Relaxed structures from a DFT study of the fcc Rh(111) / Mo-terminated A15 Mo3Si(001) junction

They can include metastable forms and reference structures, such as a clean host or a free molecule. Learned potentials proposed many of the starting structures, and made any amorphous part.

The stack (Mo52Rh71Si16), relaxed in r2SCAN under constraints:
139
Lattice="9.7288 0 0 0.1863 9.7252 0 0 0 33" pbc="T T F"
Rh 8.188 0.398 6.5
Rh 1.066 1.046 6.5
Rh 3.673 1.694 6.5
Rh 6.28 2.343 6.5
Rh 8.887 2.991 6.5
Rh 1.765 3.639 6.5
Rh 4.371 4.288 6.5
Rh 6.978 4.936 6.5
Rh 9.585 5.584 6.5
Rh 2.463 6.233 6.5
Rh 5.07 6.881 6.5
Rh 7.676 7.529 6.5
Rh 0.554 8.178 6.5
Rh 3.161 8.826 6.5
Rh 5.768 9.474 6.5
Rh 4.084 0.188 8.689
Rh 6.69 0.837 8.689
Rh 9.297 1.485 8.689
Rh 2.175 2.133 8.689
Rh 4.782 2.782 8.689
Rh 7.389 3.43 8.689
Rh 0.267 4.078 8.689
Rh 2.873 4.727 8.689
Rh 5.48 5.375 8.689
Rh 8.087 6.023 8.689
Rh 0.965 6.672 8.689
Rh 3.572 7.32 8.689
Rh 6.178 7.968 8.689
Rh 8.785 8.617 8.689
Rh 1.663 9.265 8.689
Rh 2.573 0.635 10.834
Rh 5.193 1.279 10.844
Rh 7.792 1.926 10.845
Rh 0.668 2.552 10.844
Rh 3.289 3.226 10.834
Rh 5.892 3.867 10.828
Rh 1.371 5.167 10.835
Rh 6.58 6.473 10.845
Rh 2.079 7.76 10.843
Rh 9.897 9.7 10.845
Rh 8.497 4.511 10.856
Rh 3.981 5.829 10.857
Rh 9.214 7.103 10.852
Rh 4.685 8.401 10.861
Rh 7.288 9.062 10.856
Rh 1.095 1.017 13.044
Rh 6.284 2.371 12.999
Rh 1.754 3.597 13.007
Rh 7.031 4.991 13.025
Rh 9.589 5.579 13.046
Rh 2.502 6.196 13.045
Rh 8.222 0.454 13.077
Rh 3.669 1.704 13.072
Rh 8.857 3.034 13.105
Rh 4.388 4.337 13.055
Rh 5.084 6.929 13.081
Rh 7.727 7.55 13.05
Rh 0.563 8.205 13.071
Rh 3.203 8.874 13.081
Rh 5.779 9.502 13.147
Mo 3.259 3.279 15.136
Rh 5.935 3.952 15.093
Rh 1.368 5.038 15.112
Mo 2.119 7.681 15.077
Rh 0.611 2.464 15.223
Rh 6.602 6.579 15.239
Mo 7.388 9.02 15.173
Rh 5.129 1.4 15.266
Rh 7.684 1.915 15.331
Rh 9.28 7.047 15.297
Rh 2.617 0.608 15.412
Rh 4.639 8.488 15.443
Rh 9.826 9.653 15.373
Rh 3.977 5.737 15.503
Mo 8.528 4.512 15.838
Si 3.64 1.991 17.383
Si 8.538 2.101 17.446
Si 8.463 6.924 17.442
Si 3.636 7.02 17.416
Mo 6.07 0.754 17.526
Mo 1.137 0.952 17.51
Mo 6.087 3.185 17.465
Mo 1.222 3.377 17.485
Mo 6.046 5.621 17.476
Mo 1.2 5.831 17.472
Mo 6.138 8.077 17.539
Mo 1.234 8.226 17.504
Mo 3.636 4.478 18.38
Mo 3.72 9.368 18.441
Mo 8.61 9.376 18.427
Mo 8.505 4.509 18.462
Mo 2.399 2.098 19.834
Mo 4.824 2.063 19.821
Mo 7.264 2.079 19.849
Si 1.218 4.527 19.841
Si 6.066 4.48 19.834
Mo 2.466 6.938 19.838
Mo 4.89 6.909 19.833
Mo 9.751 6.931 19.843
Mo 9.688 2.105 19.861
Mo 7.326 6.906 19.861
Si 6.17 9.35 19.875
Si 1.305 9.385 19.853
Mo 3.642 4.502 20.929
Mo 3.734 9.366 20.95
Mo 8.605 9.366 20.944
Mo 8.507 4.505 20.98
Mo 1.138 0.857 22.26
Mo 6.003 0.857 22.26
Si 3.596 2.072 22.26
Si 8.46 2.072 22.26
Mo 1.188 3.288 22.26
Mo 6.053 3.288 22.26
Mo 1.231 5.72 22.26
Mo 6.096 5.72 22.26
Si 3.689 6.935 22.26
Si 8.553 6.935 22.26
Mo 1.282 8.15 22.26
Mo 6.146 8.15 22.26
Mo 3.642 4.504 23.484
Mo 8.507 4.504 23.484
Mo 3.735 9.366 23.484
Mo 8.6 9.366 23.484
Mo 2.379 2.074 24.708
Mo 4.812 2.07 24.708
Mo 7.244 2.074 24.708
Mo 9.676 2.07 24.708
Si 1.21 4.504 24.708
Si 6.074 4.504 24.708
Mo 2.472 6.937 24.708
Mo 4.905 6.933 24.708
Mo 7.337 6.937 24.708
Mo 9.77 6.933 24.708
Si 1.303 9.366 24.708
Si 6.168 9.366 24.708
Mo 3.642 4.504 25.932
Mo 8.507 4.504 25.932
Mo 3.735 9.366 25.932
Mo 8.6 9.366 25.932

The stack (Mo52Rh71Si16), relaxed in r2SCAN under constraints:
139
Lattice="9.7288 0 0 0.1863 9.7252 0 0 0 33" pbc="T T F"
Rh 8.188 0.398 6.5
Rh 1.066 1.046 6.5
Rh 3.673 1.694 6.5
Rh 6.28 2.343 6.5
Rh 8.887 2.991 6.5
Rh 1.765 3.639 6.5
Rh 4.371 4.288 6.5
Rh 6.978 4.936 6.5
Rh 9.585 5.584 6.5
Rh 2.463 6.233 6.5
Rh 5.07 6.881 6.5
Rh 7.676 7.529 6.5
Rh 0.554 8.178 6.5
Rh 3.161 8.826 6.5
Rh 5.768 9.474 6.5
Rh 4.084 0.188 8.689
Rh 6.69 0.837 8.689
Rh 9.297 1.485 8.689
Rh 2.175 2.133 8.689
Rh 4.782 2.782 8.689
Rh 7.389 3.43 8.689
Rh 0.267 4.078 8.689
Rh 2.873 4.727 8.689
Rh 5.48 5.375 8.689
Rh 8.087 6.023 8.689
Rh 0.965 6.672 8.689
Rh 3.572 7.32 8.689
Rh 6.178 7.968 8.689
Rh 8.785 8.617 8.689
Rh 1.663 9.265 8.689
Rh 2.582 0.63 10.846
Rh 5.193 1.258 10.839
Rh 7.8 1.923 10.832
Rh 0.681 2.57 10.824
Rh 5.893 3.865 10.839
Rh 1.366 5.178 10.847
Rh 6.589 6.465 10.831
Rh 4.679 8.393 10.848
Rh 7.283 9.06 10.842
Rh 3.29 3.214 10.857
Rh 8.492 4.529 10.852
Rh 3.996 5.813 10.851
Rh 9.207 7.115 10.87
Rh 2.073 7.767 10.853
Rh 9.898 9.706 10.857
Rh 1.073 1.085 13.009
Rh 6.277 2.315 13.007
Rh 8.901 3.047 13.048
Rh 1.817 3.69 13.018
Rh 7.013 4.923 13.026
Rh 2.512 6.261 13.042
Rh 5.105 6.901 13.034
Rh 8.183 0.428 13.085
Rh 3.655 1.738 13.097
Rh 4.366 4.292 13.058
Rh 9.606 5.625 13.094
Rh 7.714 7.517 13.071
Rh 0.541 8.219 13.134
Rh 3.193 8.883 13.083
Rh 5.779 9.438 13.09
Rh 0.712 2.686 15.1
Rh 5.859 3.748 15.119
Mo 2.111 7.763 15.14
Rh 5.15 1.191 15.217
Mo 7.783 2.043 15.157
Rh 1.429 5.284 15.244
Rh 6.638 6.406 15.198
Mo 7.294 8.987 15.222
Rh 9.605 0.157 15.325
Rh 2.496 0.63 15.324
Rh 4.032 5.785 15.28
Rh 4.607 8.374 15.409
Rh 8.515 4.478 15.486
Rh 9.176 7.253 15.477
Mo 3.318 3.253 15.853
Si 8.201 0.733 17.404
Si 3.385 0.802 17.429
Si 8.202 5.762 17.398
Mo 0.933 1.899 17.468
Mo 5.79 2.108 17.489
Mo 0.872 4.339 17.48
Mo 5.774 4.548 17.471
Si 3.308 5.63 17.455
Mo 0.99 6.791 17.548
Mo 5.784 6.972 17.483
Mo 1.092 9.192 17.539
Mo 5.928 9.404 17.52
Mo 8.21 3.212 18.39
Mo 3.454 8.08 18.435
Mo 3.342 3.225 18.467
Mo 8.3 8.093 18.451
Mo 2.11 0.796 19.848
Mo 9.399 0.786 19.829
Si 0.909 3.199 19.838
Si 5.792 3.252 19.843
Mo 4.595 5.65 19.844
Mo 9.461 5.631 19.836
Mo 7.038 5.668 19.83
Mo 4.532 0.827 19.857
Mo 6.972 0.821 19.852
Mo 2.168 5.621 19.87
Si 1.014 8.069 19.885
Si 5.879 8.101 19.86
Mo 8.214 3.227 20.936
Mo 3.351 3.221 20.985
Mo 3.45 8.087 20.952
Mo 8.307 8.088 20.958
Si 3.305 0.793 22.265
Si 8.169 0.793 22.265
Mo 0.898 2.008 22.265
Mo 5.762 2.008 22.265
Mo 0.941 4.44 22.265
Mo 5.805 4.44 22.265
Si 3.398 5.655 22.265
Si 8.263 5.655 22.265
Mo 0.991 6.871 22.265
Mo 5.855 6.871 22.265
Mo 1.034 9.302 22.265
Mo 5.898 9.302 22.265
Mo 3.352 3.224 23.489
Mo 8.216 3.224 23.489
Mo 3.445 8.086 23.489
Mo 8.309 8.086 23.489
Mo 2.089 0.794 24.714
Mo 4.521 0.791 24.714
Mo 6.953 0.794 24.714
Mo 9.386 0.791 24.714
Si 0.919 3.224 24.714
Si 5.784 3.224 24.714
Mo 2.182 5.657 24.714
Mo 4.615 5.653 24.714
Mo 7.046 5.657 24.714
Mo 9.479 5.653 24.714
Si 1.013 8.086 24.714
Si 5.877 8.086 24.714
Mo 3.352 3.224 25.938
Mo 8.216 3.224 25.938
Mo 3.445 8.086 25.938
Mo 8.309 8.086 25.938

The stack (Mo52Rh71Si16), relaxed in r2SCAN under constraints:
139
Lattice="9.7288 0 0 0.1863 9.7252 0 0 0 33" pbc="T T F"
Rh 8.188 0.398 6.5
Rh 1.066 1.046 6.5
Rh 3.673 1.694 6.5
Rh 6.28 2.343 6.5
Rh 8.887 2.991 6.5
Rh 1.765 3.639 6.5
Rh 4.371 4.288 6.5
Rh 6.978 4.936 6.5
Rh 9.585 5.584 6.5
Rh 2.463 6.233 6.5
Rh 5.07 6.881 6.5
Rh 7.676 7.529 6.5
Rh 0.554 8.178 6.5
Rh 3.161 8.826 6.5
Rh 5.768 9.474 6.5
Rh 4.084 0.188 8.689
Rh 6.69 0.837 8.689
Rh 9.297 1.485 8.689
Rh 2.175 2.133 8.689
Rh 4.782 2.782 8.689
Rh 7.389 3.43 8.689
Rh 0.267 4.078 8.689
Rh 2.873 4.727 8.689
Rh 5.48 5.375 8.689
Rh 8.087 6.023 8.689
Rh 0.965 6.672 8.689
Rh 3.572 7.32 8.689
Rh 6.178 7.968 8.689
Rh 8.785 8.617 8.689
Rh 1.663 9.265 8.689
Rh 5.182 1.29 10.839
Rh 0.666 2.567 10.819
Rh 3.292 3.228 10.846
Rh 5.916 3.864 10.843
Rh 8.502 4.516 10.843
Rh 1.392 5.163 10.849
Rh 3.979 5.814 10.825
Rh 9.2 7.094 10.823
Rh 4.682 8.408 10.842
Rh 2.579 0.632 10.869
Rh 7.797 1.907 10.856
Rh 6.583 6.466 10.863
Rh 2.06 7.778 10.85
Rh 7.278 9.049 10.854
Rh 9.894 9.697 10.882
Rh 8.179 0.408 13.047
Rh 3.712 1.735 13.035
Rh 8.876 2.98 13.011
Rh 4.396 4.367 13.034
Rh 9.614 5.585 12.997
Rh 1.105 1.032 13.138
Rh 6.322 2.38 13.085
Rh 1.807 3.653 13.063
Rh 7.031 4.928 13.076
Rh 2.524 6.236 13.079
Rh 5.099 6.943 13.078
Rh 7.708 7.533 13.085
Rh 0.58 8.191 13.128
Rh 3.189 8.847 13.073
Rh 5.781 9.487 13.106
Rh 4.798 2.898 15.138
Rh 0.252 3.957 15.109
Rh 3.996 0.286 15.243
Rh 9.285 1.413 15.235
Mo 2.889 4.706 15.186
Rh 5.563 5.494 15.224
Rh 1.004 6.593 15.214
Mo 6.243 8.012 15.185
Mo 1.697 9.204 15.246
Rh 6.662 0.892 15.341
Rh 8.196 6 15.274
Rh 3.532 7.365 15.445
Rh 8.713 8.619 15.412
Rh 2.146 2.219 15.464
Mo 7.383 3.523 15.838
Si 2.646 1.017 17.415
Si 7.54 1.128 17.445
Si 2.613 6.042 17.39
Mo 5.09 2.223 17.504
Mo 0.201 2.422 17.475
Mo 5.027 4.653 17.504
Mo 0.179 4.863 17.461
Si 7.447 5.961 17.45
Mo 5.12 7.113 17.537
Mo 0.2 7.287 17.493
Mo 5.245 9.522 17.535
Mo 0.343 9.703 17.54
Mo 2.621 3.548 18.381
Mo 2.712 8.394 18.448
Mo 7.603 8.405 18.435
Mo 7.485 3.538 18.476
Mo 3.815 1.096 19.833
Si 0.207 3.561 19.834
Mo 3.874 5.938 19.835
Mo 1.451 5.976 19.831
Mo 8.738 5.963 19.842
Mo 1.39 1.131 19.853
Mo 6.259 1.106 19.86
Mo 8.682 1.141 19.863
Si 5.053 3.511 19.858
Mo 6.313 5.94 19.872
Si 0.297 8.411 19.872
Si 5.161 8.382 19.877
Mo 2.63 3.539 20.934
Mo 7.496 3.537 20.988
Mo 2.728 8.399 20.957
Mo 7.595 8.403 20.954
Si 2.587 1.105 22.268
Si 7.452 1.105 22.268
Mo 0.18 2.32 22.268
Mo 5.044 2.32 22.268
Mo 0.223 4.752 22.268
Mo 5.087 4.752 22.268
Si 2.68 5.967 22.268
Si 7.545 5.967 22.268
Mo 0.273 7.183 22.268
Mo 5.138 7.183 22.268
Mo 0.316 9.615 22.268
Mo 5.181 9.615 22.268
Mo 2.634 3.536 23.492
Mo 7.498 3.536 23.492
Mo 2.727 8.399 23.492
Mo 7.591 8.399 23.492
Mo 1.371 1.106 24.716
Mo 3.804 1.103 24.716
Mo 6.235 1.106 24.716
Mo 8.668 1.103 24.716
Si 0.202 3.536 24.716
Si 5.066 3.536 24.716
Mo 1.464 5.969 24.716
Mo 3.897 5.966 24.716
Mo 6.328 5.969 24.716
Mo 8.761 5.966 24.716
Si 0.295 8.399 24.716
Si 5.159 8.399 24.716
Mo 2.634 3.536 25.94
Mo 7.498 3.536 25.94
Mo 2.727 8.399 25.94
Mo 7.591 8.399 25.94

The stack (Mo52Rh72Si16), relaxed in r2SCAN under constraints:
140
Lattice="9.7288 0 0 0.1863 9.7252 0 0 0 33" pbc="T T F"
Rh 8.188 0.398 6.5
Rh 1.066 1.046 6.5
Rh 3.673 1.694 6.5
Rh 6.28 2.343 6.5
Rh 8.887 2.991 6.5
Rh 1.765 3.639 6.5
Rh 4.371 4.288 6.5
Rh 6.978 4.936 6.5
Rh 9.585 5.584 6.5
Rh 2.463 6.233 6.5
Rh 5.07 6.881 6.5
Rh 7.676 7.529 6.5
Rh 0.554 8.178 6.5
Rh 3.161 8.826 6.5
Rh 5.768 9.474 6.5
Rh 4.084 0.188 8.689
Rh 6.69 0.837 8.689
Rh 9.297 1.485 8.689
Rh 2.175 2.133 8.689
Rh 4.782 2.782 8.689
Rh 7.389 3.43 8.689
Rh 0.267 4.078 8.689
Rh 2.873 4.727 8.689
Rh 5.48 5.375 8.689
Rh 8.087 6.023 8.689
Rh 0.965 6.672 8.689
Rh 3.572 7.32 8.689
Rh 6.178 7.968 8.689
Rh 8.785 8.617 8.689
Rh 1.663 9.265 8.689
Rh 2.571 0.618 10.831
Rh 5.193 1.271 10.843
Rh 7.793 1.935 10.843
Rh 8.493 4.55 10.81
Rh 3.973 5.803 10.848
Rh 6.615 6.47 10.836
Rh 9.201 7.114 10.845
Rh 4.687 8.402 10.829
Rh 7.306 9.069 10.846
Rh 0.68 2.575 10.873
Rh 3.267 3.218 10.851
Rh 5.882 3.854 10.86
Rh 1.382 5.164 10.898
Rh 2.073 7.743 10.868
Rh 9.905 9.701 10.866
Rh 8.841 3.091 12.919
Rh 8.242 0.477 13.014
Rh 3.673 1.676 12.955
Rh 4.375 4.274 13.045
Rh 6.965 4.972 13.003
Rh 9.57 5.604 13.032
Rh 5.132 6.862 12.951
Rh 0.6 8.2 13.043
Rh 3.211 8.8 12.997
Rh 5.81 9.484 12.984
Rh 7.64 7.6 13.096
Rh 1.128 1.06 13.168
Rh 6.303 2.342 13.193
Rh 1.769 3.643 13.206
Rh 2.469 6.271 13.233
Rh 9.33 2.214 15.137
Rh 4.567 2.501 15.147
Rh 9.113 7.154 15.128
Rh 4.113 7.413 15.142
Rh 2.976 0.359 15.267
Rh 5.538 5.146 15.302
Rh 7.961 4.572 15.404
Rh 3.122 4.677 15.35
Rh 0.672 4.856 15.467
Rh 0.797 9.384 15.472
Rh 5.577 9.583 15.52
Rh 8.05 9.698 15.499
Mo 6.832 2.329 16.067
Mo 1.921 2.482 16.071
Mo 1.847 7.137 16.08
Mo 6.738 7.287 16.055
Si 6.747 4.807 17.482
Mo 4.315 6.05 17.55
Si 1.991 9.678 17.514
Mo 9.136 1.112 17.592
Mo 4.258 1.193 17.566
Mo 9.2 3.543 17.57
Mo 4.347 3.623 17.565
Si 1.901 4.806 17.563
Mo 9.151 5.984 17.576
Mo 9.209 8.401 17.598
Mo 4.326 8.478 17.584
Si 6.829 9.667 17.59
Mo 1.856 2.374 18.638
Mo 6.723 2.382 18.64
Mo 1.905 7.23 18.636
Mo 6.758 7.228 18.628
Mo 7.955 4.797 19.949
Si 4.271 2.383 19.954
Si 9.137 2.364 19.961
Mo 0.666 4.796 19.961
Mo 3.099 4.81 19.959
Mo 5.535 4.809 19.95
Si 4.351 7.238 19.957
Si 9.214 7.22 19.965
Mo 0.763 9.658 19.958
Mo 3.181 9.669 19.965
Mo 5.62 9.677 19.967
Mo 8.048 9.654 19.973
Mo 1.839 2.374 21.128
Mo 6.699 2.374 21.124
Mo 1.924 7.231 21.128
Mo 6.785 7.231 21.125
Mo 4.243 1.156 22.402
Mo 9.108 1.156 22.402
Mo 4.286 3.588 22.402
Mo 9.151 3.588 22.402
Si 1.879 4.803 22.402
Si 6.744 4.803 22.402
Mo 4.336 6.018 22.402
Mo 9.201 6.018 22.402
Mo 4.38 8.45 22.402
Mo 9.244 8.45 22.402
Si 1.972 9.666 22.402
Si 6.837 9.666 22.402
Mo 1.833 2.372 23.626
Mo 6.697 2.372 23.626
Mo 1.926 7.234 23.626
Mo 6.79 7.234 23.626
Si 4.265 2.372 24.85
Si 9.129 2.372 24.85
Mo 0.663 4.805 24.85
Mo 3.096 4.801 24.85
Mo 5.527 4.805 24.85
Mo 7.96 4.801 24.85
Si 4.358 7.234 24.85
Si 9.222 7.234 24.85
Mo 0.756 9.668 24.85
Mo 3.189 9.664 24.85
Mo 5.62 9.668 24.85
Mo 8.053 9.664 24.85
Mo 1.833 2.372 26.074
Mo 6.697 2.372 26.074
Mo 1.926 7.234 26.074
Mo 6.79 7.234 26.074

The stack (Mo52Rh71Si16), relaxed in r2SCAN under constraints:
139
Lattice="9.7288 0 0 0.1863 9.7252 0 0 0 33" pbc="T T F"
Rh 8.188 0.398 6.5
Rh 1.066 1.046 6.5
Rh 3.673 1.694 6.5
Rh 6.28 2.343 6.5
Rh 8.887 2.991 6.5
Rh 1.765 3.639 6.5
Rh 4.371 4.288 6.5
Rh 6.978 4.936 6.5
Rh 9.585 5.584 6.5
Rh 2.463 6.233 6.5
Rh 5.07 6.881 6.5
Rh 7.676 7.529 6.5
Rh 0.554 8.178 6.5
Rh 3.161 8.826 6.5
Rh 5.768 9.474 6.5
Rh 4.084 0.188 8.689
Rh 6.69 0.837 8.689
Rh 9.297 1.485 8.689
Rh 2.175 2.133 8.689
Rh 4.782 2.782 8.689
Rh 7.389 3.43 8.689
Rh 0.267 4.078 8.689
Rh 2.873 4.727 8.689
Rh 5.48 5.375 8.689
Rh 8.087 6.023 8.689
Rh 0.965 6.672 8.689
Rh 3.572 7.32 8.689
Rh 6.178 7.968 8.689
Rh 8.785 8.617 8.689
Rh 1.663 9.265 8.689
Rh 5.192 1.274 10.842
Rh 7.8 1.91 10.841
Rh 3.27 3.219 10.819
Rh 5.897 3.879 10.847
Rh 1.371 5.142 10.847
Rh 3.986 5.851 10.794
Rh 9.187 7.101 10.841
Rh 2.108 7.775 10.826
Rh 2.572 0.639 10.881
Rh 0.672 2.55 10.868
Rh 8.485 4.515 10.859
Rh 6.6 6.464 10.893
Rh 4.682 8.415 10.851
Rh 7.293 9.036 10.869
Rh 9.902 9.709 10.852
Rh 4.315 4.379 12.884
Rh 0.629 8.146 12.894
Rh 8.217 0.382 13.037
Rh 3.702 1.77 12.963
Rh 6.284 2.376 13.047
Rh 8.87 2.966 13.002
Rh 9.63 5.567 13.025
Rh 2.472 6.261 12.99
Rh 5.048 6.904 13.014
Rh 5.828 9.532 13.007
Rh 1.81 3.623 13.133
Rh 7.008 4.916 13.208
Rh 3.106 8.899 13.182
Rh 7.677 7.56 13.255
Rh 1.051 1.031 13.623
Rh 4.949 3.619 15.097
Rh 0.178 3.797 15.129
Rh 4.774 8.528 15.103
Rh 9.6 8.704 15.124
Rh 1.166 6.393 15.294
Rh 6.043 1.161 15.423
Rh 3.332 1.278 15.404
Rh 8.682 1.487 15.355
Rh 3.628 5.99 15.374
Rh 8.477 5.959 15.351
Rh 6.075 6.297 15.397
Mo 2.457 3.694 16
Mo 7.321 3.68 16.004
Mo 2.399 8.638 16.011
Mo 7.275 8.573 16.022
Si 2.41 6.16 17.444
Mo 4.674 0.05 17.527
Mo 9.582 0.133 17.522
Si 2.269 1.29 17.493
Si 7.2 1.298 17.469
Mo 4.772 2.476 17.512
Mo 9.677 2.546 17.549
Mo 4.873 4.914 17.505
Mo 9.732 4.973 17.53
Si 7.285 6.154 17.506
Mo 4.825 7.355 17.532
Mo 9.708 7.398 17.497
Mo 2.389 3.734 18.578
Mo 7.252 3.715 18.571
Mo 2.426 8.583 18.581
Mo 7.313 8.596 18.574
Mo 1.102 1.303 19.921
Mo 3.525 1.286 19.899
Mo 5.97 1.292 19.898
Mo 8.392 1.296 19.914
Si 4.807 3.72 19.892
Si 9.671 3.737 19.914
Mo 1.204 6.165 19.897
Mo 3.624 6.153 19.895
Mo 6.063 6.153 19.906
Mo 8.493 6.164 19.904
Si 4.887 8.582 19.902
Si 9.751 8.592 19.897
Mo 2.373 3.729 21.066
Mo 7.235 3.728 21.068
Mo 2.455 8.587 21.069
Mo 7.324 8.587 21.069
Mo 4.727 0.081 22.345
Mo 9.591 0.081 22.345
Si 2.32 1.296 22.345
Si 7.184 1.296 22.345
Mo 4.777 2.511 22.345
Mo 9.641 2.511 22.345
Mo 4.82 4.943 22.345
Mo 9.684 4.943 22.345
Si 2.413 6.158 22.345
Si 7.277 6.158 22.345
Mo 4.87 7.374 22.345
Mo 9.734 7.374 22.345
Mo 2.366 3.727 23.569
Mo 7.231 3.727 23.569
Mo 2.459 8.59 23.569
Mo 7.324 8.59 23.569
Mo 1.103 1.298 24.793
Mo 3.536 1.294 24.793
Mo 5.968 1.298 24.793
Mo 8.4 1.294 24.793
Si 4.798 3.727 24.793
Si 9.663 3.727 24.793
Mo 1.196 6.16 24.793
Mo 3.629 6.157 24.793
Mo 6.061 6.16 24.793
Mo 8.493 6.157 24.793
Si 4.891 8.59 24.793
Si 9.756 8.59 24.793
Mo 2.366 3.727 26.017
Mo 7.231 3.727 26.017
Mo 2.459 8.59 26.017
Mo 7.324 8.59 26.017

The stack (Mo52Rh70Si16), relaxed in r2SCAN under constraints:
138
Lattice="9.7288 0 0 0.1863 9.7252 0 0 0 33" pbc="T T F"
Rh 8.188 0.398 6.5
Rh 1.066 1.046 6.5
Rh 3.673 1.694 6.5
Rh 6.28 2.343 6.5
Rh 8.887 2.991 6.5
Rh 1.765 3.639 6.5
Rh 4.371 4.288 6.5
Rh 6.978 4.936 6.5
Rh 9.585 5.584 6.5
Rh 2.463 6.233 6.5
Rh 5.07 6.881 6.5
Rh 7.676 7.529 6.5
Rh 0.554 8.178 6.5
Rh 3.161 8.826 6.5
Rh 5.768 9.474 6.5
Rh 4.084 0.188 8.689
Rh 6.69 0.837 8.689
Rh 9.297 1.485 8.689
Rh 2.175 2.133 8.689
Rh 4.782 2.782 8.689
Rh 7.389 3.43 8.689
Rh 0.267 4.078 8.689
Rh 2.873 4.727 8.689
Rh 5.48 5.375 8.689
Rh 8.087 6.023 8.689
Rh 0.965 6.672 8.689
Rh 3.572 7.32 8.689
Rh 6.178 7.968 8.689
Rh 8.785 8.617 8.689
Rh 1.663 9.265 8.689
Rh 2.573 0.62 10.845
Rh 5.196 1.281 10.839
Rh 3.282 3.207 10.838
Rh 8.501 4.517 10.848
Rh 1.381 5.164 10.843
Rh 3.994 5.814 10.83
Rh 9.203 7.116 10.845
Rh 2.075 7.757 10.838
Rh 4.686 8.396 10.835
Rh 9.901 9.709 10.824
Rh 7.793 1.942 10.856
Rh 0.664 2.578 10.872
Rh 5.899 3.865 10.853
Rh 6.576 6.467 10.855
Rh 7.284 9.058 10.851
Rh 8.194 0.471 13.016
Rh 3.692 1.665 13.002
Rh 4.398 4.271 13.026
Rh 9.655 5.639 13.016
Rh 5.094 6.906 13.029
Rh 0.539 8.245 13.036
Rh 1.056 1.102 13.07
Rh 6.324 2.332 13.104
Rh 8.918 2.998 13.125
Rh 1.75 3.657 13.064
Rh 7.024 4.968 13.108
Rh 2.52 6.239 13.074
Rh 7.72 7.504 13.088
Rh 3.193 8.824 13.062
Rh 5.717 9.505 13.068
Mo 7.272 9.14 15.037
Rh 3.259 3.132 15.092
Mo 1.986 7.78 15.117
Rh 9.561 0.12 15.218
Rh 2.525 0.534 15.211
Mo 6.019 3.753 15.163
Rh 8.56 4.581 15.183
Rh 1.522 5.172 15.297
Rh 4.17 5.664 15.254
Rh 6.609 6.54 15.347
Rh 5.255 1.364 15.427
Rh 9.294 7.156 15.38
Rh 4.717 8.329 15.386
Mo 0.65 2.597 15.745
Mo 7.868 1.431 17.231
Si 5.496 5.172 17.338
Si 5.508 0.133 17.358
Si 0.657 0.294 17.374
Mo 3.108 1.55 17.421
Mo 3.027 3.981 17.428
Si 0.595 5.125 17.385
Mo 8.132 8.732 17.447
Mo 7.942 3.831 17.466
Mo 7.977 6.271 17.474
Mo 3.083 6.421 17.457
Mo 3.18 8.824 17.475
Mo 5.5 2.695 18.286
Mo 0.627 2.691 18.393
Mo 5.599 7.539 18.383
Mo 0.734 7.568 18.362
Mo 6.679 0.266 19.744
Mo 9.113 0.285 19.75
Mo 1.813 0.292 19.789
Mo 4.253 0.282 19.767
Si 7.916 2.649 19.757
Si 3.073 2.709 19.773
Mo 1.872 5.119 19.786
Mo 4.314 5.124 19.757
Mo 6.739 5.094 19.781
Mo 9.183 5.1 19.798
Si 8.022 7.544 19.793
Si 3.157 7.568 19.806
Mo 0.628 2.693 20.91
Mo 5.498 2.694 20.856
Mo 0.72 7.566 20.881
Mo 5.591 7.557 20.887
Si 0.586 0.265 22.19
Si 5.45 0.265 22.19
Mo 3.043 1.481 22.19
Mo 7.907 1.481 22.19
Mo 3.086 3.913 22.19
Mo 7.95 3.913 22.19
Si 0.679 5.128 22.19
Si 5.543 5.128 22.19
Mo 3.136 6.343 22.19
Mo 8 6.343 22.19
Mo 3.179 8.775 22.19
Mo 8.043 8.775 22.19
Mo 0.632 2.697 23.414
Mo 5.497 2.697 23.414
Mo 0.725 7.559 23.414
Mo 5.59 7.559 23.414
Mo 1.802 0.264 24.638
Mo 4.234 0.267 24.638
Mo 6.666 0.264 24.638
Mo 9.098 0.267 24.638
Si 3.064 2.697 24.638
Si 7.929 2.697 24.638
Mo 1.895 5.126 24.638
Mo 4.327 5.13 24.638
Mo 6.759 5.126 24.638
Mo 9.191 5.13 24.638
Si 3.157 7.559 24.638
Si 8.022 7.559 24.638
Mo 0.632 2.697 25.862
Mo 5.497 2.697 25.862
Mo 0.725 7.559 25.862
Mo 5.59 7.559 25.862
